Relaxed structures: OsO2Cl2

In a sheet of OsO2Cl2, one Cl atom in 8 was replaced by F, Se or I. All runs used one cell of 20 atoms, in which the atoms and the in-plane lattice relaxed.

A sheet of OsO2Cl2, relaxed in PBEsol:
20
Lattice="7.3881 0 0 0 7.3881 0 0 0 17.7219" pbc="T T F"
Cl 0 0 6.547
Cl 3.694 0 6.547
Cl 0 3.694 6.547
Cl 3.694 3.694 6.547
Os 0 0 8.861
O 1.847 0 8.861
Os 3.694 0 8.861
O 5.541 0 8.861
O 0 1.847 8.861
O 3.694 1.847 8.861
Os 0 3.694 8.861
O 1.847 3.694 8.861
Os 3.694 3.694 8.861
O 5.541 3.694 8.861
O 0 5.541 8.861
O 3.694 5.541 8.861
Cl 0 0 11.174
Cl 3.694 0 11.174
Cl 0 3.694 11.174
Cl 3.694 3.694 11.174

F substituting for Cl in a sheet of OsO2Cl2, 1 in 8, spin-polarized, relaxed in PBEsol:
20
Lattice="7.3854 0 0 0 7.3854 0 0 0 17.7219" pbc="T T F"
Cl 3.693 0 6.524
Cl 0 3.693 6.524
Cl 3.693 3.693 6.52
F 0 0 6.972
O 1.84 0 8.847
Os 3.693 0 8.829
O 5.546 0 8.847
O 0 1.84 8.847
O 3.693 1.844 8.83
Os 0 3.693 8.829
O 1.844 3.693 8.83
Os 3.693 3.693 8.83
O 5.541 3.693 8.83
O 0 5.546 8.847
O 3.693 5.541 8.83
Os 0 0 8.878
Cl 3.693 0 11.148
Cl 0 3.693 11.148
Cl 3.693 3.693 11.142
Cl 0 0 11.167

F substituting for Cl in a sheet of OsO2Cl2, 1 in 8, spin-polarized, relaxed in r2SCAN (doubtful):
20
Lattice="7.3994 0 0 0 7.3994 0 0 0 17.7219" pbc="T T F"
Cl 3.7 0 6.519
Cl 0 3.7 6.519
Cl 3.7 3.7 6.527
F 0 0 6.974
O 1.836 0 8.844
Os 3.7 0 8.829
O 5.563 0 8.844
O 0 1.836 8.844
O 3.7 1.848 8.831
Os 0 3.7 8.829
O 1.848 3.7 8.831
Os 3.7 3.7 8.831
O 5.552 3.7 8.831
O 0 5.563 8.844
O 3.7 5.552 8.831
Os 0 0 8.878
Cl 3.7 3.7 11.137
Cl 0 0 11.172
Cl 3.7 0 11.151
Cl 0 3.7 11.151

Se substituting for Cl in a sheet of OsO2Cl2, 1 in 8, spin-polarized, relaxed in PBEsol:
20
Lattice="7.3771 -0.0135 0 -0.0135 7.3847 0 0 0 17.7219" pbc="T T F"
Cl 6.445 1.948 6.006
Se 0.35 0.268 6.43
Cl 3.37 0.027 6.57
Cl 3.773 3.796 6.551
O 5.567 0.093 8.741
Os 0.039 0.108 8.861
Os 3.719 0.078 8.905
O 3.717 1.936 8.868
O 1.839 3.787 8.87
Os 3.731 3.771 8.893
O 0.014 5.598 8.857
O 3.731 5.606 8.9
O 1.881 0.071 9.006
O 0.036 1.972 8.985
O 5.578 3.764 9.002
Os 0.029 3.794 9.166
Cl 7.25 0.002 11.197
Cl 3.91 0.106 11.186
Cl 3.571 3.745 11.211
Cl 0.084 3.865 11.374

I substituting for Cl in a sheet of OsO2Cl2, 1 in 8, spin-polarized, relaxed in PBEsol:
20
Lattice="7.3909 0 0 0 7.3909 0 0 0 17.7219" pbc="T T F"
I 0 0 6.211
Cl 3.695 3.695 6.549
Cl 3.695 0 6.554
Cl 0 3.695 6.554
Os 0 0 8.906
O 1.853 0 8.883
Os 3.695 0 8.888
O 5.538 0 8.883
O 3.695 1.849 8.873
O 0 1.853 8.883
Os 0 3.695 8.888
O 1.849 3.695 8.873
Os 3.695 3.695 8.87
O 5.542 3.695 8.873
O 0 5.538 8.883
O 3.695 5.542 8.873
Cl 0 0 11.209
Cl 3.695 0 11.191
Cl 0 3.695 11.191
Cl 3.695 3.695 11.185

I substituting for Cl in a sheet of OsO2Cl2, 1 in 8, spin-polarized, relaxed in r2SCAN (doubtful):
20
Lattice="7.4043 0 0 0 7.4043 0 0 0 17.7219" pbc="T T F"
I 0 0 6.2
Cl 3.702 0 6.549
Cl 0 3.702 6.549
Cl 3.702 3.702 6.548
Os 0 0 8.892
O 1.853 0 8.88
Os 3.702 0 8.89
O 5.551 0 8.88
O 0 1.853 8.88
O 3.702 1.857 8.877
Os 0 3.702 8.89
O 1.857 3.702 8.877
Os 3.702 3.702 8.878
O 5.547 3.702 8.877
O 3.702 5.547 8.877
O 0 5.551 8.88
Cl 0 0 11.199
Cl 3.702 0 11.199
Cl 0 3.702 11.199
Cl 3.702 3.702 11.197
